Relaxed structures from a DFT study of SiCl3OH adsorbed on Ru/Si-terminated CsCl-type RuSi(110)

They can include metastable forms and reference structures, such as a clean host or a free molecule. Learned potentials proposed many of the starting structures, and made any amorphous part.

A slab (Cl3HORu32Si33), relaxed in rev-vdW-DF2 with the first 32 atoms held:
70
Lattice="10.1525 0 0 -3.3842 9.5719 0 0 0 25" pbc="T T F"
Ru 0.846 1.196 6
Si 3.384 1.196 6
Ru 5.922 1.196 6
Si 8.46 1.196 6
Si 0 3.59 6
Ru 2.538 3.59 6
Si 5.076 3.59 6
Ru 7.614 3.59 6
Ru -0.846 5.982 6
Si 1.692 5.982 6
Ru 4.23 5.982 6
Si 6.768 5.982 6
Si -1.692 8.375 6
Ru 0.846 8.375 6
Si 3.384 8.375 6
Ru 5.922 8.375 6
Si 0 0 8.072
Ru 2.538 0 8.072
Si 5.076 0 8.072
Ru 7.614 0 8.072
Ru -0.846 2.393 8.072
Si 1.692 2.393 8.072
Ru 4.23 2.393 8.072
Si 6.768 2.393 8.072
Si -1.692 4.786 8.072
Ru 0.846 4.786 8.072
Si 3.384 4.786 8.072
Ru 5.922 4.786 8.072
Ru -2.538 7.179 8.072
Si 0 7.179 8.072
Ru 2.538 7.179 8.072
Si 5.076 7.179 8.072
Ru 0.853 1.196 10.087
Ru 5.916 1.198 10.086
Ru 2.517 3.607 10.114
Ru 7.611 3.595 10.086
Ru -0.823 5.967 10.111
Ru 4.206 5.997 10.114
Ru 0.868 8.358 10.111
Ru 5.925 8.369 10.087
Si 3.384 1.198 10.182
Si 8.46 1.197 10.164
Si -0.002 3.586 10.193
Si 5.079 3.588 10.186
Si 1.696 5.98 10.211
Si 6.766 5.982 10.182
Si -1.699 8.381 10.183
Si 3.387 8.379 10.193
Ru 7.628 0.018 12.113
Ru 4.224 2.394 12.128
Ru 9.294 2.375 12.113
Ru 5.919 4.792 12.128
Ru -2.532 7.175 12.128
Ru -0.84 9.567 12.128
Si 5.085 0.039 12.241
Si 1.685 2.355 12.246
Ru 0.838 4.777 12.199
Si 3.402 4.774 12.224
Si 8.427 4.764 12.241
Si -0.016 7.19 12.176
Ru 2.543 7.189 12.2
Si 5.11 7.198 12.246
Si 6.762 2.398 12.291
Si -3.375 9.565 12.293
H -0.687 7.662 14.625
Cl 0.753 4.618 14.924
Cl 2.664 7.323 14.923
O -0.366 7.436 15.531
Si 0.936 6.517 15.751
Cl 1.24 6.305 17.74

A slab (Cl3HORu32Si33), relaxed in rev-vdW-DF2 with the first 32 atoms held:
70
Lattice="10.1525 0 0 -3.3842 9.5719 0 0 0 25" pbc="T T F"
Ru 0.846 1.196 6
Si 3.384 1.196 6
Ru 5.922 1.196 6
Si 8.46 1.196 6
Si 0 3.59 6
Ru 2.538 3.59 6
Si 5.076 3.59 6
Ru 7.614 3.59 6
Ru -0.846 5.982 6
Si 1.692 5.982 6
Ru 4.23 5.982 6
Si 6.768 5.982 6
Si -1.692 8.375 6
Ru 0.846 8.375 6
Si 3.384 8.375 6
Ru 5.922 8.375 6
Si 0 0 8.072
Ru 2.538 0 8.072
Si 5.076 0 8.072
Ru 7.614 0 8.072
Ru -0.846 2.393 8.072
Si 1.692 2.393 8.072
Ru 4.23 2.393 8.072
Si 6.768 2.393 8.072
Si -1.692 4.786 8.072
Ru 0.846 4.786 8.072
Si 3.384 4.786 8.072
Ru 5.922 4.786 8.072
Ru -2.538 7.179 8.072
Si 0 7.179 8.072
Ru 2.538 7.179 8.072
Si 5.076 7.179 8.072
Ru 0.844 1.203 10.087
Ru 5.9 1.213 10.111
Ru 2.562 3.575 10.114
Ru 7.591 3.605 10.111
Ru -0.843 5.977 10.086
Ru 4.252 5.965 10.114
Ru 0.853 8.374 10.086
Ru 5.916 8.376 10.087
Si 3.381 1.193 10.193
Si 8.468 1.191 10.183
Si 0.002 3.59 10.182
Si 5.073 3.592 10.211
Si 1.69 5.984 10.186
Si 6.77 5.986 10.193
Si -1.692 8.375 10.164
Si 3.384 8.373 10.182
Ru 7.609 0.005 12.128
Ru 9.3 2.397 12.128
Ru 0.849 4.78 12.128
Ru -2.525 7.197 12.113
Ru 2.544 7.178 12.128
Ru -0.859 9.554 12.113
Si 1.658 2.373 12.246
Ru 4.224 2.383 12.199
Si 6.784 2.382 12.176
Si -1.659 4.808 12.241
Si 3.366 4.799 12.224
Ru 5.93 4.795 12.199
Si 5.083 7.218 12.246
Si 1.683 9.533 12.241
Si 10.143 0.006 12.293
Si 0.006 7.174 12.292
H 7.45 1.908 14.626
Cl 4.102 2.25 14.924
Cl 6.015 4.953 14.924
O 7.131 2.134 15.533
Si 5.83 3.055 15.752
Cl 5.528 3.269 17.742

A slab (Cl3HORu32Si33), relaxed in rev-vdW-DF2 with the first 32 atoms held:
70
Lattice="10.1525 0 0 -3.3842 9.5719 0 0 0 25" pbc="T T F"
Ru 0.846 1.196 6
Si 3.384 1.196 6
Ru 5.922 1.196 6
Si 8.46 1.196 6
Si 0 3.59 6
Ru 2.538 3.59 6
Si 5.076 3.59 6
Ru 7.614 3.59 6
Ru -0.846 5.982 6
Si 1.692 5.982 6
Ru 4.23 5.982 6
Si 6.768 5.982 6
Si -1.692 8.375 6
Ru 0.846 8.375 6
Si 3.384 8.375 6
Ru 5.922 8.375 6
Si 0 0 8.072
Ru 2.538 0 8.072
Si 5.076 0 8.072
Ru 7.614 0 8.072
Ru -0.846 2.393 8.072
Si 1.692 2.393 8.072
Ru 4.23 2.393 8.072
Si 6.768 2.393 8.072
Si -1.692 4.786 8.072
Ru 0.846 4.786 8.072
Si 3.384 4.786 8.072
Ru 5.922 4.786 8.072
Ru -2.538 7.179 8.072
Si 0 7.179 8.072
Ru 2.538 7.179 8.072
Si 5.076 7.179 8.072
Ru 0.823 1.212 10.107
Ru 5.918 1.201 10.091
Ru 2.528 3.592 10.096
Ru 7.637 3.573 10.107
Ru -0.842 5.974 10.097
Ru 4.232 5.977 10.087
Ru 0.841 8.375 10.087
Ru 5.927 8.374 10.091
Si 3.387 1.194 10.183
Si 8.461 1.197 10.199
Si 0.001 3.593 10.2
Si 5.075 3.592 10.182
Si 1.694 5.985 10.184
Si 6.766 5.984 10.185
Si -1.691 8.375 10.181
Si 3.384 8.375 10.171
Ru 2.534 0.002 12.122
Ru 4.223 2.401 12.127
Ru 0.857 4.804 12.146
Ru 5.929 4.781 12.125
Ru -2.531 7.177 12.129
Ru 2.549 7.192 12.118
Ru 4.221 9.564 12.126
Ru -0.84 2.391 12.187
Si 1.709 2.393 12.214
Si 6.738 2.374 12.241
Si -1.699 4.802 12.223
Si 6.759 9.538 12.247
Si 5.07 0.001 12.291
Si 3.405 4.806 12.275
Si 0.014 7.206 12.269
Si 5.082 7.174 12.293
O 9.124 2.324 14.643
H 8.603 1.501 14.744
Cl 0.6 4.668 15.386
Si -0.003 2.777 15.852
Cl 1.609 1.54 15.957
Cl 9.16 2.758 17.632

A slab (Cl3HORu32Si33), relaxed in rev-vdW-DF2 with the first 32 atoms held:
70
Lattice="10.1525 0 0 -3.3842 9.5719 0 0 0 25" pbc="T T F"
Ru 0.846 1.196 6
Si 3.384 1.196 6
Ru 5.922 1.196 6
Si 8.46 1.196 6
Si 0 3.59 6
Ru 2.538 3.59 6
Si 5.076 3.59 6
Ru 7.614 3.59 6
Ru -0.846 5.982 6
Si 1.692 5.982 6
Ru 4.23 5.982 6
Si 6.768 5.982 6
Si -1.692 8.375 6
Ru 0.846 8.375 6
Si 3.384 8.375 6
Ru 5.922 8.375 6
Si 0 0 8.072
Ru 2.538 0 8.072
Si 5.076 0 8.072
Ru 7.614 0 8.072
Ru -0.846 2.393 8.072
Si 1.692 2.393 8.072
Ru 4.23 2.393 8.072
Si 6.768 2.393 8.072
Si -1.692 4.786 8.072
Ru 0.846 4.786 8.072
Si 3.384 4.786 8.072
Ru 5.922 4.786 8.072
Ru -2.538 7.179 8.072
Si 0 7.179 8.072
Ru 2.538 7.179 8.072
Si 5.076 7.179 8.072
Ru 0.87 1.181 10.107
Ru 5.926 1.192 10.091
Ru 2.533 3.591 10.092
Ru 7.619 3.59 10.087
Ru -0.85 5.99 10.097
Ru 4.228 5.988 10.087
Ru 0.824 8.392 10.107
Ru 5.932 8.374 10.096
Si 3.384 1.196 10.199
Si 8.458 1.199 10.183
Si -0.001 3.59 10.181
Si 5.077 3.59 10.171
Si 1.695 5.981 10.185
Si 6.766 5.98 10.183
Si -1.693 8.372 10.2
Si 3.386 8.373 10.182
Ru -0.841 2.391 12.122
Ru 4.239 2.401 12.126
Ru 0.839 4.788 12.129
Ru 5.912 4.773 12.119
Ru 2.531 7.184 12.124
Ru 7.603 7.16 12.146
Ru 4.237 9.564 12.128
Ru 2.533 0.002 12.187
Si 5.107 0.019 12.24
Si 1.702 2.427 12.247
Si 0.006 7.163 12.223
Si 6.751 9.571 12.215
Si 6.775 2.392 12.291
Si 3.379 4.791 12.293
Si 8.447 4.759 12.27
Si 5.056 7.159 12.276
O 2.725 0.071 14.64
H 3.247 0.894 14.739
Cl -2.275 7.295 15.399
Si -1.681 9.191 15.853
Cl 0.086 0.848 15.952
Cl -0.688 9.227 17.63

A slab (Cl3HORu32Si33), relaxed in rev-vdW-DF2 with the first 32 atoms held:
70
Lattice="10.1525 0 0 -3.3842 9.5719 0 0 0 25" pbc="T T F"
Ru 0.846 1.196 6
Si 3.384 1.196 6
Ru 5.922 1.196 6
Si 8.46 1.196 6
Si 0 3.59 6
Ru 2.538 3.59 6
Si 5.076 3.59 6
Ru 7.614 3.59 6
Ru -0.846 5.982 6
Si 1.692 5.982 6
Ru 4.23 5.982 6
Si 6.768 5.982 6
Si -1.692 8.375 6
Ru 0.846 8.375 6
Si 3.384 8.375 6
Ru 5.922 8.375 6
Si 0 0 8.072
Ru 2.538 0 8.072
Si 5.076 0 8.072
Ru 7.614 0 8.072
Ru -0.846 2.393 8.072
Si 1.692 2.393 8.072
Ru 4.23 2.393 8.072
Si 6.768 2.393 8.072
Si -1.692 4.786 8.072
Ru 0.846 4.786 8.072
Si 3.384 4.786 8.072
Ru 5.922 4.786 8.072
Ru -2.538 7.179 8.072
Si 0 7.179 8.072
Ru 2.538 7.179 8.072
Si 5.076 7.179 8.072
Ru 0.849 1.195 10.084
Ru 5.912 1.198 10.088
Ru 2.542 3.591 10.091
Ru 7.611 3.592 10.085
Ru -0.844 5.986 10.092
Ru 4.198 6.004 10.116
Ru 0.875 8.353 10.115
Ru 5.928 8.366 10.089
Si 3.381 1.198 10.182
Si 8.465 1.204 10.166
Si -0.001 3.588 10.176
Si 5.079 3.588 10.182
Si 1.69 5.981 10.204
Si 6.771 5.981 10.183
Si -1.694 8.376 10.182
Si 3.384 8.375 10.199
Ru 7.635 0.025 12.11
Ru 4.23 2.393 12.13
Ru 9.304 2.39 12.116
Ru 0.836 4.767 12.126
Ru 5.915 4.791 12.121
Ru -2.532 7.174 12.131
Ru -0.845 9.568 12.12
Si 5.085 0.028 12.233
Si 3.381 4.759 12.229
Si -0.02 7.168 12.239
Ru 2.535 7.186 12.219
Si 5.104 7.201 12.24
Si 0.005 0 12.289
Si 1.684 2.375 12.284
Si 6.77 2.402 12.294
Si 8.447 4.771 12.285
H 4.745 9.402 14.589
Cl 2.5 6.936 14.906
O 4.627 9.086 15.52
Cl 5.103 0.451 15.839
Si 3.168 8.598 16.005
Cl 3.333 7.971 17.925
